Relaxed point defects in Ga10P9Sb (Cm)

Each is one defect in a periodic cell, named by the atoms that it adds and removes. Nearby atoms may have rearranged, and its site needn't be the most stable one. Unless it was free, the lattice is the bulk crystal's, which may come from another functional.

One P vacancy (Ga50P44Sb5, charge -3), loosely relaxed in r2SCAN+rVV10:
99
Lattice="7.2249 -9.69 0.0017 7.2249 9.69 0.0017 -0.5647 0 14.8683" pbc="T T T"
Ga 10.593 -3.882 0.506
Ga 3.365 -1.939 0.507
Ga 10.581 0.001 0.52
Ga 3.364 1.942 0.505
Ga 10.595 3.884 0.5
Ga 6.693 -7.755 0.993
Ga 6.706 -3.882 0.977
Ga 6.717 0.003 0.965
Ga 6.707 3.886 0.969
Ga 6.693 7.755 0.993
P 5.47 -5.814 1.615
P 5.482 -1.936 1.58
P 12.687 0.001 1.623
P 5.481 1.942 1.577
P 5.47 5.815 1.614
P 8.823 3.902 2.048
P 8.822 -3.89 2.057
P 1.594 -1.932 2.064
P 8.814 0.005 2.07
P 1.594 1.939 2.065
Ga 9.012 -5.817 3.41
Ga 9.029 -1.954 3.399
Ga 1.788 0.004 3.402
Ga 9.027 1.968 3.39
Ga 9.012 5.823 3.408
Ga 5.168 -1.942 3.938
Ga 5.166 1.953 3.935
Ga 5.098 -5.858 3.981
Ga 12.28 0.001 3.983
Ga 5.096 5.87 3.98
P 3.885 -3.866 4.526
P 3.898 0.005 4.491
P 3.884 3.875 4.527
P 11.052 -1.925 4.642
P 11.052 1.934 4.629
P 7.268 -5.837 4.994
P 7.291 -1.911 4.978
P 0.031 0.006 4.966
P 7.29 1.925 4.969
P 7.269 5.848 4.991
Ga 7.475 -7.78 6.343
Ga 7.517 -3.871 6.289
Ga 8.17 0.011 6.335
Ga 7.513 3.881 6.282
Ga 7.477 7.79 6.34
Ga 3.569 0.004 6.835
Ga 3.401 -3.861 6.852
Ga 3.399 3.869 6.854
Ga 10.152 1.638 7.028
Ga 10.149 -1.614 7.061
P 9.499 -3.903 7.538
P 2.311 -1.884 7.526
P 2.311 1.889 7.528
P 9.498 3.911 7.529
Sb 5.976 -0.001 7.945
Sb 12.715 -1.882 8.01
Sb 12.708 1.877 8.009
Sb 5.664 -3.873 8.074
Sb 5.664 3.866 8.072
Ga 9.506 -0.017 9.457
Ga 5.909 -5.879 9.614
Ga 6.038 -1.907 9.646
Ga 6.038 1.901 9.648
Ga 5.912 5.871 9.612
Ga 13.226 -0.002 9.667
Ga 9.226 -3.892 9.914
Ga 2.087 -1.931 9.913
Ga 2.087 1.928 9.916
Ga 9.23 3.886 9.908
P 8.066 -5.86 10.594
P 8.172 -1.89 10.592
P 0.911 -0.002 10.614
P 8.182 1.877 10.577
P 8.07 5.852 10.591
P 4.11 -5.813 11.119
P 4.174 -1.923 11.094
P 11.394 -0.004 11.119
P 4.174 1.921 11.097
P 4.111 5.807 11.117
Ga 4.356 -3.873 12.425
Ga 11.556 -1.926 12.439
Ga 11.556 1.918 12.439
Ga 4.355 3.871 12.427
Ga 4.345 -0.002 12.453
Ga 7.727 -5.829 12.928
Ga 7.757 -1.941 12.899
Ga 0.501 -0.001 12.939
Ga 7.76 1.939 12.884
Ga 7.731 5.826 12.926
P 6.472 -7.755 13.518
P 6.486 -3.881 13.499
P 6.494 0.001 13.494
P 6.489 3.877 13.493
P 6.474 7.751 13.517
P 2.614 -3.866 14.029
P 2.602 0.001 14.05
P 2.61 3.871 14.031
P 9.834 -1.938 14.06
P 9.832 1.938 14.057

One P vacancy (Ga50P44Sb5, charge +1), loosely relaxed in r2SCAN+rVV10:
99
Lattice="7.2249 -9.69 0.0017 7.2249 9.69 0.0017 -0.5647 0 14.8683" pbc="T T T"
Ga 10.588 -3.888 0.511
Ga 3.368 -1.939 0.517
Ga 10.59 0.001 0.512
Ga 3.369 1.941 0.517
Ga 10.587 3.892 0.51
Ga 6.712 -7.745 0.98
Ga 6.702 -3.882 0.986
Ga 6.703 0.002 0.966
Ga 6.701 3.887 0.985
Ga 6.712 7.747 0.98
P 5.472 -5.819 1.591
P 5.49 -1.937 1.595
P 12.713 0.001 1.56
P 5.49 1.941 1.594
P 5.473 5.823 1.592
P 8.811 0 2.038
P 8.817 -3.901 2.055
P 1.596 -1.938 2.061
P 1.597 1.94 2.061
P 8.817 3.905 2.055
Ga 9.025 -1.951 3.335
Ga 9.023 1.953 3.332
Ga 9.033 -5.828 3.396
Ga 1.807 0.001 3.37
Ga 9.033 5.829 3.397
Ga 5.144 -5.808 3.945
Ga 12.37 0 3.889
Ga 5.144 5.811 3.945
Ga 5.181 -1.908 3.953
Ga 5.181 1.911 3.952
P 3.911 -3.862 4.517
P 11.104 -1.92 4.466
P 3.896 0.002 4.501
P 11.103 1.922 4.461
P 3.911 3.864 4.516
P 0.058 0 4.943
P 7.287 -5.83 4.985
P 7.356 -1.907 4.993
P 7.355 1.909 4.989
P 7.286 5.831 4.986
Ga 7.493 -7.787 6.304
Ga 7.508 -3.88 6.287
Ga 8.059 0.002 6.348
Ga 7.507 3.88 6.286
Ga 7.495 7.787 6.304
Ga 10.441 -1.74 6.739
Ga 10.432 1.735 6.73
Ga 3.41 -3.909 6.822
Ga 3.516 0.001 6.825
Ga 3.41 3.909 6.821
P 9.502 -3.802 7.51
P 2.301 -1.927 7.528
P 2.3 1.928 7.527
P 9.501 3.801 7.507
Sb 5.92 0.004 7.96
Sb 12.737 1.882 7.998
Sb 5.519 7.809 8.001
Sb 5.655 -3.887 8.066
Sb 5.654 3.884 8.064
Ga 5.894 -5.857 9.642
Ga 5.933 -1.906 9.643
Ga 5.934 1.908 9.646
Ga 5.894 5.853 9.641
Ga 13.206 0.002 9.659
Ga 9.276 -3.901 9.896
Ga 2.055 -1.93 9.907
Ga 2.056 1.934 9.908
Ga 9.276 3.904 9.894
Ga 9.233 0.002 10.438
P 8.063 -5.836 10.575
P 8.069 -1.984 10.627
P 0.874 0.003 10.609
P 8.07 1.988 10.63
P 8.062 5.839 10.574
P 4.102 -5.806 11.128
P 4.122 -1.92 11.111
P 4.122 1.923 11.112
P 4.103 5.808 11.128
P 11.414 0.002 11.206
Ga 4.336 -3.861 12.442
Ga 4.336 3.864 12.443
Ga 11.562 -1.976 12.498
Ga 4.312 0.001 12.461
Ga 11.56 1.979 12.498
Ga 7.744 -5.815 12.925
Ga 0.499 0.002 12.948
Ga 7.743 5.818 12.925
Ga 7.714 -1.95 12.99
Ga 7.713 1.958 12.991
P 6.484 -7.738 13.508
P 6.469 -3.893 13.503
P 6.463 0.003 13.492
P 6.467 3.899 13.505
P 6.484 7.742 13.508
P 2.607 -3.867 14.04
P 2.608 3.87 14.042
P 9.817 -1.941 14.069
P 2.593 0.002 14.064
P 9.816 1.944 14.071

One P vacancy (Ga50P44Sb5, charge -1), loosely relaxed in r2SCAN+rVV10:
99
Lattice="7.2249 -9.69 0.0017 7.2249 9.69 0.0017 -0.5647 0 14.8683" pbc="T T T"
Ga 10.607 -3.89 0.477
Ga 3.357 -1.946 0.498
Ga 10.586 0.001 0.515
Ga 3.379 1.934 0.518
Ga 10.582 3.878 0.523
Ga 6.698 -7.748 0.981
Ga 6.703 -3.892 0.965
Ga 6.715 -0.006 0.968
Ga 6.713 3.874 0.99
Ga 6.696 7.758 0.993
P 5.455 -5.832 1.634
P 5.475 -1.951 1.563
P 12.694 0.013 1.605
P 5.496 1.928 1.606
P 5.481 5.809 1.595
P 8.83 -3.94 2.017
P 1.593 -1.962 2.064
P 8.818 -0.015 2.062
P 1.596 1.909 2.053
P 8.822 3.851 2.092
Ga 9.014 -2.003 3.315
Ga 9.031 -5.856 3.384
Ga 1.789 -0.025 3.385
Ga 9.056 1.904 3.431
Ga 9.004 5.794 3.411
Ga 5.118 -1.991 3.903
Ga 5.137 5.782 3.946
Ga 5.08 -5.912 4.026
Ga 12.312 -0.002 3.955
Ga 5.196 1.862 3.971
P 3.869 -3.916 4.535
P 11.088 -1.977 4.459
P 3.887 -0.046 4.5
P 3.913 3.824 4.509
P 11.032 1.837 4.751
P 7.258 -2.047 4.889
P 7.28 -5.886 4.97
P 0.041 -0.035 4.959
P 7.357 1.81 5.049
P 7.273 5.782 5.01
Ga 7.529 -7.814 6.304
Ga 7.483 -3.943 6.274
Ga 7.998 -0.249 6.279
Ga 7.538 3.815 6.318
Ga 7.438 7.753 6.339
Ga 10.232 -1.668 6.673
Ga 3.525 -0.025 6.835
Ga 3.416 3.91 6.818
Ga 3.397 -3.904 6.859
Ga 10.356 1.575 7.339
P 9.489 -3.824 7.48
P 2.274 -1.925 7.537
P 2.332 1.919 7.519
P 9.509 3.831 7.582
Sb 12.634 -1.806 7.981
Sb 5.919 0.011 7.958
Sb 5.632 -7.739 8.057
Sb 5.657 -3.846 8.077
Sb 5.659 3.918 8.067
Ga 5.99 1.947 9.638
Ga 5.875 5.93 9.6
Ga 5.925 -5.8 9.672
Ga 6.017 -1.877 9.654
Ga 13.242 0.03 9.679
Ga 9.453 0.299 9.681
Ga 9.261 -3.805 9.881
Ga 2.086 -1.898 9.923
Ga 2.073 1.975 9.905
Ga 9.212 3.968 9.946
P 8.206 -1.77 10.498
P 8.097 -5.774 10.584
P 0.917 0.034 10.618
P 8.034 5.919 10.59
P 8.093 2.019 10.655
P 4.098 -5.785 11.13
P 4.167 -1.914 11.107
P 11.4 0.055 11.127
P 4.152 1.934 11.096
P 4.105 5.831 11.118
Ga 4.349 -3.857 12.442
Ga 11.552 -1.906 12.436
Ga 4.353 3.879 12.426
Ga 4.335 0.013 12.454
Ga 11.556 1.968 12.465
Ga 7.747 -5.793 12.923
Ga 7.778 -1.879 12.863
Ga 0.505 0.032 12.946
Ga 7.716 5.854 12.931
Ga 7.732 1.974 12.965
P 6.479 -7.715 13.508
P 6.502 -3.842 13.469
P 6.484 0.021 13.494
P 6.475 3.908 13.513
P 6.465 7.787 13.515
P 2.598 -3.875 14.037
P 9.835 -1.928 14.047
P 2.622 3.859 14.029
P 2.603 0.003 14.055
P 9.825 1.944 14.069

One P vacancy (Ga50P44Sb5, charge -2, atomic moments summing to 0.6 μB), loosely relaxed in r2SCAN+rVV10:
99
Lattice="7.2249 -9.69 0.0017 7.2249 9.69 0.0017 -0.5647 0 14.8683" pbc="T T T"
Ga 10.599 -3.885 0.491
Ga 3.362 -1.941 0.505
Ga 10.584 0.001 0.517
Ga 3.371 1.939 0.512
Ga 10.59 3.885 0.513
Ga 6.697 -7.748 0.985
Ga 6.705 -3.885 0.966
Ga 6.715 -0.001 0.969
Ga 6.71 3.882 0.981
Ga 6.697 7.757 0.992
P 5.465 -5.819 1.621
P 5.48 -1.943 1.577
P 12.693 0.007 1.607
P 5.488 1.937 1.592
P 5.476 5.813 1.6
P 8.824 -3.918 2.036
P 1.594 -1.946 2.067
P 8.816 -0.007 2.065
P 1.595 1.926 2.061
P 8.823 3.882 2.071
Ga 9.022 -5.836 3.401
Ga 9.019 -1.982 3.353
Ga 1.791 -0.009 3.395
Ga 9.048 1.938 3.405
Ga 9.013 5.812 3.413
Ga 5.152 -1.964 3.929
Ga 5.086 -5.891 3.999
Ga 12.299 0.006 3.958
Ga 5.183 1.906 3.954
Ga 5.124 5.814 3.956
P 3.883 -3.891 4.533
P 11.08 -1.958 4.525
P 3.894 -0.021 4.497
P 3.899 3.846 4.522
P 11.042 1.883 4.683
P 7.287 -1.965 4.945
P 7.272 -5.861 4.983
P 0.036 -0.018 4.961
P 7.326 1.872 5.003
P 7.272 5.812 5.003
Ga 7.493 -7.8 6.324
Ga 7.5 -3.905 6.28
Ga 8.111 -0.106 6.317
Ga 7.529 3.845 6.304
Ga 7.46 7.77 6.34
Ga 10.233 -1.683 6.808
Ga 3.552 -0.009 6.838
Ga 3.41 3.88 6.841
Ga 3.396 -3.896 6.858
Ga 10.194 1.533 7.216
P 9.497 -3.871 7.507
P 2.298 -1.908 7.528
P 2.315 1.9 7.525
P 9.503 3.852 7.561
Sb 5.53 -7.784 8.017
Sb 12.679 -1.842 7.998
Sb 5.954 0.008 7.953
Sb 5.659 -3.86 8.075
Sb 5.664 3.892 8.073
Ga 5.912 -5.848 9.633
Ga 6.024 -1.89 9.647
Ga 9.464 0.172 9.601
Ga 6.014 1.925 9.648
Ga 5.889 5.901 9.608
Ga 13.227 0.024 9.674
Ga 9.244 -3.845 9.897
Ga 2.083 -1.913 9.913
Ga 2.079 1.951 9.911
Ga 9.219 3.934 9.93
P 8.189 -1.825 10.539
P 8.079 -5.816 10.581
P 0.909 0.018 10.613
P 8.128 1.964 10.634
P 8.047 5.891 10.592
P 4.104 -5.796 11.124
P 4.167 -1.915 11.097
P 11.396 0.031 11.133
P 4.161 1.929 11.097
P 4.105 5.822 11.121
Ga 4.352 -3.861 12.432
Ga 11.554 -1.913 12.441
Ga 4.353 3.877 12.427
Ga 4.339 0.007 12.453
Ga 11.556 1.95 12.458
Ga 7.74 -5.808 12.921
Ga 7.766 -1.907 12.873
Ga 0.504 0.015 12.94
Ga 7.742 1.961 12.937
Ga 7.723 5.844 12.93
P 6.48 -7.732 13.511
P 6.495 -3.859 13.478
P 6.487 0.012 13.496
P 6.48 3.897 13.506
P 6.47 7.771 13.516
P 2.606 -3.868 14.033
P 2.617 3.866 14.03
P 9.831 -1.932 14.052
P 2.603 0.003 14.053
P 9.828 1.944 14.068

One Sb vacancy (Ga50P45Sb4, charge -3), loosely relaxed in r2SCAN+rVV10:
99
Lattice="7.2249 -9.69 0.0017 7.2249 9.69 0.0017 -0.5647 0 14.8683" pbc="T T T"
Ga 10.591 -3.881 0.497
Ga 3.358 -1.939 0.532
Ga 10.589 0.008 0.482
Ga 3.359 1.946 0.522
Ga 10.583 3.873 0.489
Ga 6.703 0.008 0.945
Ga 6.711 3.873 0.948
Ga 6.717 -7.742 0.99
Ga 6.702 -3.863 0.97
Ga 6.716 7.754 0.989
P 5.471 -5.806 1.595
P 5.478 -1.926 1.604
P 12.703 0.008 1.59
P 5.481 1.946 1.592
P 5.481 5.813 1.597
P 8.819 0.008 2.04
P 8.821 -3.864 2.055
P 1.596 -1.924 2.103
P 1.599 1.945 2.095
P 8.817 3.874 2.056
Ga 9.016 -5.789 3.409
Ga 8.991 -1.918 3.404
Ga 8.981 1.927 3.414
Ga 9.011 5.804 3.41
Ga 1.865 0.014 3.463
Ga 12.364 0.007 3.945
Ga 5.119 -5.796 3.952
Ga 5.162 -1.888 3.97
Ga 5.167 1.923 3.957
Ga 5.136 5.818 3.958
P 3.885 -3.845 4.523
P 11.103 -1.925 4.514
P 11.097 1.94 4.52
P 3.888 3.875 4.526
P 3.924 0.026 4.639
P 7.26 -5.794 4.994
P 7.295 -1.875 5.01
P 0.054 0.015 4.984
P 7.287 1.871 5.025
P 7.28 5.828 5.016
Ga 7.514 -7.737 6.316
Ga 7.506 -3.832 6.295
Ga 7.505 3.84 6.292
Ga 7.591 7.793 6.337
Ga 7.059 -0.044 6.679
Ga 10.632 -1.882 6.844
Ga 10.603 1.916 6.847
Ga 3.443 -3.808 6.863
Ga 3.448 3.857 6.867
Ga 3.966 0.14 7.214
P 9.541 -3.869 7.5
P 2.396 -1.815 7.512
P 9.443 0.003 7.532
P 2.278 1.934 7.499
P 9.532 3.914 7.508
Sb 5.644 -7.677 8.09
Sb 5.691 -3.526 8.118
Sb 5.695 3.48 8.109
Sb 5.682 7.632 8.073
Ga 5.625 1.066 9.237
Ga 5.948 -5.626 9.624
Ga 6.023 -1.343 9.564
Ga 13.188 -0.027 9.634
Ga 5.968 5.585 9.626
Ga 9.285 -3.86 9.894
Ga 2.083 -1.945 9.878
Ga 9.34 0.038 9.922
Ga 2.04 1.951 9.885
Ga 9.245 3.801 9.904
P 7.971 1.878 10.464
P 8.091 -5.792 10.589
P 8.136 -1.907 10.578
P 0.875 -0.007 10.582
P 8.116 5.789 10.579
P 4.121 1.885 11.04
P 4.126 -5.799 11.101
P 4.157 -1.91 11.074
P 11.398 0 11.134
P 4.142 5.784 11.1
Ga 4.338 -3.843 12.414
Ga 11.579 -1.957 12.435
Ga 4.269 0.003 12.437
Ga 11.583 1.954 12.436
Ga 4.344 3.811 12.394
Ga 7.73 1.92 12.8
Ga 7.74 -5.799 12.918
Ga 7.73 -1.921 12.892
Ga 0.508 0.002 12.914
Ga 7.739 5.802 12.908
P 6.492 -7.741 13.51
P 6.48 -3.865 13.496
P 6.456 0.01 13.47
P 6.487 3.857 13.471
P 6.492 7.744 13.508
P 2.604 -3.861 14.041
P 9.829 -1.942 14.032
P 9.812 1.942 14.008
P 2.613 3.867 14.03
P 2.574 -0.002 14.08

One Sb vacancy (Ga50P45Sb4, charge +1), loosely relaxed in r2SCAN+rVV10:
99
Lattice="7.2249 -9.69 0.0017 7.2249 9.69 0.0017 -0.5647 0 14.8683" pbc="T T T"
Ga 10.589 -3.876 0.491
Ga 3.35 -1.947 0.521
Ga 10.591 0.001 0.486
Ga 3.35 1.949 0.52
Ga 10.589 3.876 0.492
Ga 6.705 -7.749 0.983
Ga 6.702 -3.879 0.962
Ga 6.703 0.001 0.962
Ga 6.701 3.881 0.962
Ga 6.705 7.751 0.983
P 5.475 -5.814 1.589
P 5.479 -1.937 1.575
P 12.701 0.001 1.585
P 5.479 1.939 1.576
P 5.475 5.816 1.587
P 8.816 0.001 2.048
P 8.814 -3.878 2.059
P 1.589 -1.951 2.087
P 1.59 1.953 2.087
P 8.813 3.88 2.06
Ga 9.01 -5.796 3.408
Ga 9.038 -1.93 3.366
Ga 1.779 0.001 3.385
Ga 9.036 1.928 3.369
Ga 9.012 5.798 3.409
Ga 5.136 -5.816 3.931
Ga 5.137 -1.964 3.904
Ga 12.353 0.001 3.924
Ga 5.134 1.97 3.905
Ga 5.136 5.819 3.93
P 3.891 -3.879 4.52
P 11.11 -1.934 4.521
P 3.929 0.002 4.502
P 11.111 1.936 4.521
P 3.889 3.884 4.52
P 7.272 -5.801 4.999
P 7.269 -1.963 4.98
P 0.047 0.002 4.983
P 7.265 1.966 4.984
P 7.271 5.804 5
Ga 7.695 0.001 6.14
Ga 7.513 -7.752 6.302
Ga 7.526 -3.887 6.349
Ga 7.527 3.891 6.35
Ga 7.514 7.755 6.3
Ga 3.183 0.004 6.7
Ga 3.494 -3.866 6.842
Ga 10.65 -1.943 6.837
Ga 10.649 1.946 6.837
Ga 3.494 3.871 6.842
P 9.552 -3.899 7.533
P 9.552 3.903 7.533
P 2.311 -1.945 7.555
P 9.505 0.001 7.578
P 2.311 1.951 7.557
Sb 5.676 -7.66 8.088
Sb 5.702 -3.512 8.132
Sb 5.702 3.522 8.13
Sb 5.679 7.668 8.087
Ga 5.947 -1.282 9.577
Ga 13.195 0.004 9.649
Ga 5.946 1.291 9.574
Ga 5.945 -5.618 9.656
Ga 5.945 5.626 9.656
Ga 9.268 -3.849 9.919
Ga 9.267 3.857 9.919
Ga 2.057 -1.926 9.963
Ga 9.334 0.002 10.018
Ga 2.057 1.932 9.965
P 8.097 -5.794 10.599
P 8.062 -1.89 10.577
P 0.869 0.003 10.621
P 8.063 1.896 10.574
P 8.097 5.801 10.6
P 4.119 -5.798 11.116
P 4.152 -1.879 11.086
P 11.403 0.001 11.145
P 4.151 1.881 11.087
P 4.118 5.8 11.117
Ga 4.348 -3.844 12.421
Ga 4.347 3.845 12.421
Ga 11.574 -1.953 12.456
Ga 4.267 0.001 12.499
Ga 11.574 1.955 12.456
Ga 7.737 -5.807 12.934
Ga 7.713 -1.923 12.918
Ga 7.713 1.929 12.916
Ga 7.736 5.811 12.934
Ga 0.483 0.002 12.954
P 6.479 -7.738 13.512
P 6.479 -3.872 13.49
P 6.45 0.003 13.495
P 6.478 3.876 13.49
P 6.479 7.742 13.512
P 2.609 -3.861 14.035
P 9.818 -1.939 14.032
P 9.818 1.94 14.031
P 2.609 3.863 14.035
P 2.556 0.001 14.095

One Sb vacancy (Ga50P45Sb4, charge -1), loosely relaxed in r2SCAN+rVV10:
99
Lattice="7.2249 -9.69 0.0017 7.2249 9.69 0.0017 -0.5647 0 14.8683" pbc="T T T"
Ga 10.579 -3.871 0.516
Ga 3.342 -1.955 0.517
Ga 10.591 0.001 0.497
Ga 3.343 1.959 0.517
Ga 10.58 3.874 0.515
Ga 6.708 3.895 0.95
Ga 6.704 -7.745 0.978
Ga 6.706 -3.888 0.952
Ga 6.694 0.002 0.951
Ga 6.704 7.75 0.978
P 5.48 -1.952 1.54
P 5.482 1.958 1.539
P 5.472 -5.816 1.6
P 12.701 0.002 1.59
P 5.472 5.821 1.599
P 8.806 0.002 2.039
P 8.801 -3.857 2.076
P 1.582 -1.964 2.081
P 1.582 1.966 2.08
P 8.802 3.861 2.077
Ga 9.007 -5.783 3.419
Ga 8.984 -1.902 3.405
Ga 1.787 0.001 3.371
Ga 8.984 1.904 3.406
Ga 9.007 5.786 3.421
Ga 5.14 -1.962 3.871
Ga 12.345 0.001 3.938
Ga 5.14 1.967 3.871
Ga 5.133 -5.833 3.959
Ga 5.133 5.836 3.958
P 3.912 0.003 4.397
P 3.892 -3.883 4.521
P 11.082 -1.919 4.527
P 11.081 1.922 4.529
P 3.891 3.887 4.519
P 7.282 -5.831 5.027
P 7.23 -1.923 4.991
P 0.052 0 4.96
P 7.229 1.924 4.994
P 7.28 5.831 5.028
Ga 7.618 -7.808 6.324
Ga 7.503 -3.864 6.324
Ga 7.505 3.865 6.325
Ga 7.619 7.808 6.322
Ga 6.907 -0.002 6.445
Ga 10.555 -1.876 6.846
Ga 4.034 -0.004 6.78
Ga 10.555 1.877 6.848
Ga 3.486 -3.835 6.861
Ga 3.485 3.837 6.86
P 9.545 -3.905 7.519
P 2.467 -1.806 7.503
P 2.469 1.806 7.504
P 9.547 3.906 7.518
P 9.243 0 7.554
Sb 5.669 -7.697 8.044
Sb 5.669 7.701 8.042
Sb 5.711 -3.504 8.157
Sb 5.712 3.506 8.154
Ga 5.945 -5.649 9.617
Ga 13.208 0.001 9.647
Ga 5.944 5.652 9.614
Ga 5.959 -1.27 9.65
Ga 5.968 1.287 9.662
Ga 9.26 -3.859 9.904
Ga 2.099 -1.911 9.888
Ga 2.101 1.918 9.89
Ga 9.262 3.868 9.902
Ga 9.333 0.001 9.963
P 8.105 -5.825 10.563
P 8.088 -1.9 10.605
P 0.891 0.004 10.604
P 8.099 1.908 10.609
P 8.104 5.832 10.561
P 4.124 -5.797 11.1
P 4.144 -1.887 11.117
P 11.399 0.002 11.127
P 4.143 1.893 11.123
P 4.124 5.802 11.1
Ga 4.346 -3.855 12.424
Ga 11.569 -1.951 12.44
Ga 11.569 1.955 12.439
Ga 4.343 3.86 12.425
Ga 4.258 0.001 12.513
Ga 7.747 -5.817 12.903
Ga 7.727 -1.932 12.927
Ga 0.489 0.002 12.933
Ga 7.728 1.937 12.928
Ga 7.746 5.822 12.901
P 6.477 -7.739 13.501
P 6.486 -3.888 13.479
P 6.459 0.002 13.489
P 6.485 3.892 13.477
P 6.478 7.744 13.5
P 2.604 -3.875 14.036
P 9.828 -1.938 14.042
P 9.829 1.942 14.042
P 2.604 3.88 14.037
P 2.545 0.002 14.105

One Sb vacancy (Ga50P45Sb4, charge -2, atomic moments summing to 0.6 μB), loosely relaxed in r2SCAN+rVV10:
99
Lattice="7.2249 -9.69 0.0017 7.2249 9.69 0.0017 -0.5647 0 14.8683" pbc="T T T"
Ga 10.578 -3.874 0.505
Ga 3.346 -1.949 0.526
Ga 10.585 0.002 0.484
Ga 3.347 1.953 0.525
Ga 10.579 3.876 0.503
Ga 6.702 0.002 0.948
Ga 6.707 -7.747 0.983
Ga 6.707 -3.877 0.956
Ga 6.707 3.883 0.954
Ga 6.707 7.752 0.982
P 5.472 -5.811 1.59
P 5.48 -1.941 1.562
P 12.695 0.003 1.581
P 5.481 1.947 1.561
P 5.473 5.817 1.59
P 8.814 0.002 2.04
P 8.808 -3.864 2.068
P 1.585 -1.946 2.09
P 1.585 1.951 2.09
P 8.808 3.868 2.07
Ga 9.006 -5.791 3.417
Ga 8.983 -1.912 3.408
Ga 1.821 0.002 3.418
Ga 8.983 1.913 3.411
Ga 9.005 5.796 3.417
Ga 5.129 -5.818 3.949
Ga 5.141 -1.936 3.909
Ga 12.352 0.002 3.934
Ga 5.14 1.94 3.907
Ga 5.131 5.824 3.95
P 3.886 -3.876 4.522
P 11.092 -1.926 4.519
P 3.915 0.003 4.517
P 11.092 1.929 4.521
P 3.887 3.881 4.52
P 7.268 -5.818 5.013
P 7.252 -1.899 4.996
P 0.042 0.002 4.971
P 7.248 1.897 5
P 7.269 5.819 5.018
Ga 7.585 -7.782 6.322
Ga 7.505 -3.847 6.303
Ga 7.507 3.845 6.305
Ga 7.587 7.787 6.323
Ga 6.992 -0.01 6.563
Ga 10.596 -1.891 6.845
Ga 10.595 1.895 6.846
Ga 3.453 -3.822 6.861
Ga 3.451 3.829 6.858
Ga 4.052 0.008 6.994
P 9.539 -3.898 7.513
P 2.399 -1.827 7.507
P 9.369 0.001 7.546
P 2.395 1.837 7.507
P 9.541 3.904 7.512
Sb 5.669 -7.675 8.057
Sb 5.699 -3.495 8.125
Sb 5.695 3.495 8.121
Sb 5.671 7.675 8.058
Ga 5.95 -5.621 9.613
Ga 5.948 -1.258 9.574
Ga 13.203 0 9.637
Ga 5.931 1.259 9.57
Ga 5.949 5.62 9.614
Ga 9.263 -3.851 9.902
Ga 2.079 -1.928 9.88
Ga 9.352 0.003 9.942
Ga 2.076 1.932 9.882
Ga 9.262 3.855 9.9
P 8.098 -5.807 10.578
P 8.085 -1.892 10.576
P 0.883 0.001 10.601
P 8.08 1.897 10.57
P 8.1 5.813 10.575
P 4.129 -5.792 11.098
P 4.145 -1.887 11.086
P 11.408 0.002 11.134
P 4.14 1.893 11.091
P 4.129 5.795 11.1
Ga 4.343 -3.84 12.413
Ga 11.573 -1.954 12.438
Ga 11.574 1.958 12.436
Ga 4.341 3.843 12.416
Ga 4.257 0.002 12.482
Ga 7.744 -5.812 12.913
Ga 7.725 -1.926 12.898
Ga 0.497 0.002 12.93
Ga 7.724 1.932 12.892
Ga 7.744 5.816 12.911
P 6.48 -7.74 13.505
P 6.483 -3.877 13.48
P 6.453 0.003 13.478
P 6.483 3.882 13.479
P 6.48 7.745 13.504
P 2.608 -3.867 14.037
P 9.823 -1.942 14.03
P 9.823 1.945 14.027
P 2.608 3.872 14.038
P 2.558 0.002 14.099

One Ga vacancy (Ga49P45Sb5, charge -3), relaxed in r2SCAN+rVV10:
99
Lattice="7.2249 -9.69 0.0017 7.2249 9.69 0.0017 -0.5647 0 14.8683" pbc="T T T"
Ga 10.584 -3.877 0.504
Ga 3.355 -1.931 0.498
Ga 10.584 0 0.494
Ga 3.355 1.927 0.501
Ga 10.583 3.873 0.503
Ga 6.703 -7.76 0.929
Ga 6.703 7.76 0.93
Ga 6.707 -3.88 0.962
Ga 6.714 0 0.963
Ga 6.707 3.88 0.965
P 5.478 -5.819 1.585
P 5.478 -1.937 1.584
P 12.698 0 1.591
P 5.478 1.937 1.586
P 5.479 5.819 1.588
P 8.815 -3.874 2.069
P 1.58 -1.93 2.055
P 8.821 0.002 2.065
P 1.579 1.931 2.057
P 8.814 3.882 2.071
Ga 8.999 -5.822 3.396
Ga 9.031 -1.935 3.404
Ga 1.754 0 3.412
Ga 9.027 1.941 3.4
Ga 8.994 5.828 3.403
Ga 5.138 -5.82 3.937
Ga 5.131 -1.938 3.934
Ga 5.13 1.94 3.935
Ga 5.137 5.826 3.941
Ga 12.376 0.001 3.95
P 3.877 -3.877 4.509
P 11.113 -1.933 4.547
P 3.871 0.001 4.516
P 11.112 1.937 4.536
P 3.878 3.881 4.51
P 7.272 -5.818 4.992
P 7.274 -1.93 4.976
P 0.046 0.001 5.024
P 7.273 1.938 4.976
P 7.266 5.834 5.002
Ga 7.528 -3.869 6.307
Ga 7.535 0.004 6.315
Ga 7.523 3.878 6.305
Ga 7.394 -7.735 6.409
Ga 7.376 7.748 6.433
Ga 3.417 -3.864 6.839
Ga 3.378 0.001 6.843
Ga 3.418 3.87 6.84
Ga 10.791 -1.937 6.923
Ga 10.776 1.948 6.906
P 9.537 -3.859 7.515
P 2.262 -1.949 7.524
P 9.526 0.004 7.507
P 2.264 1.954 7.522
P 9.531 3.867 7.513
Sb 5.67 -3.927 8.076
Sb 5.651 0.005 8.071
Sb 5.67 3.934 8.079
Sb 12.911 -1.535 8.344
Sb 12.913 1.572 8.293
Ga 5.964 -5.95 9.594
Ga 5.96 5.955 9.599
Ga 5.965 -1.964 9.658
Ga 5.967 1.97 9.66
Ga 9.298 -3.894 9.919
Ga 2.052 -1.859 9.947
Ga 9.347 -0.001 9.944
Ga 2.051 1.857 9.944
Ga 9.299 3.892 9.918
P 0.759 -0.001 10.472
P 8.113 -5.837 10.581
P 8.111 -1.94 10.584
P 8.113 1.939 10.586
P 8.114 5.833 10.582
P 11.459 -0.015 10.961
P 4.15 -5.833 11.111
P 4.15 -1.951 11.128
P 4.15 1.943 11.127
P 4.147 5.817 11.116
Ga 4.336 -3.899 12.437
Ga 11.533 -1.859 12.375
Ga 4.338 -0.003 12.444
Ga 11.537 1.84 12.368
Ga 4.334 3.887 12.442
Ga 0.534 -0.003 12.787
Ga 7.724 -5.838 12.905
Ga 7.747 -1.945 12.915
Ga 7.747 1.942 12.917
Ga 7.724 5.832 12.905
P 6.472 -7.78 13.46
P 6.487 -3.885 13.493
P 6.49 -0.002 13.49
P 6.486 3.879 13.495
P 6.471 7.774 13.461
P 2.595 -3.875 14.047
P 9.83 -1.944 14.045
P 2.591 -0.001 14.034
P 9.833 1.941 14.041
P 2.593 3.869 14.05
